Relaxed structures from a DFT study of a free-standing (111) film of 2 cation layers cut from polar orthorhombic (Pca21) HfO2; polar axis c, in-plane lattice relaxed, with areas as cut, bare, faces named by its polarization as cut

They can include metastable forms, forms that only their symmetry keeps from distorting, and reference structures, such as a clean host or a free molecule. Many lattices were held, and may come from another functional. Learned potentials proposed many of the starting structures, and made any amorphous part.

A film (8 Hf and 16 O atoms), relaxed in r2SCAN+rVV10 with the lattice free:
24
Lattice="6.6562 0.0165 0 3.3272 5.769 0 0 0 19.2" pbc="T T F"
O 3.255 2.266 7.028
O 4.927 5.307 6.992
O 8.116 5.386 7.028
O 6.437 2.341 7.234
Hf 3.199 4.306 7.591
Hf 1.504 1.427 8.102
Hf 4.82 1.404 8.069
Hf 6.516 4.284 8.101
O 8.301 3.421 8.569
O 6.559 0.255 8.866
O 4.69 3.486 8.865
O 3.107 0.411 8.963
O 4.864 1.432 10.237
O 1.412 1.588 10.334
O 6.609 4.126 10.335
O 2.998 4.191 10.631
Hf 3.152 0.439 11.131
Hf 6.468 0.416 11.098
Hf 4.783 3.328 11.099
Hf 8.1 3.306 11.61
O 4.861 5.271 11.965
O 3.184 2.226 12.172
O 6.372 2.305 12.208
O 8.045 5.347 12.172
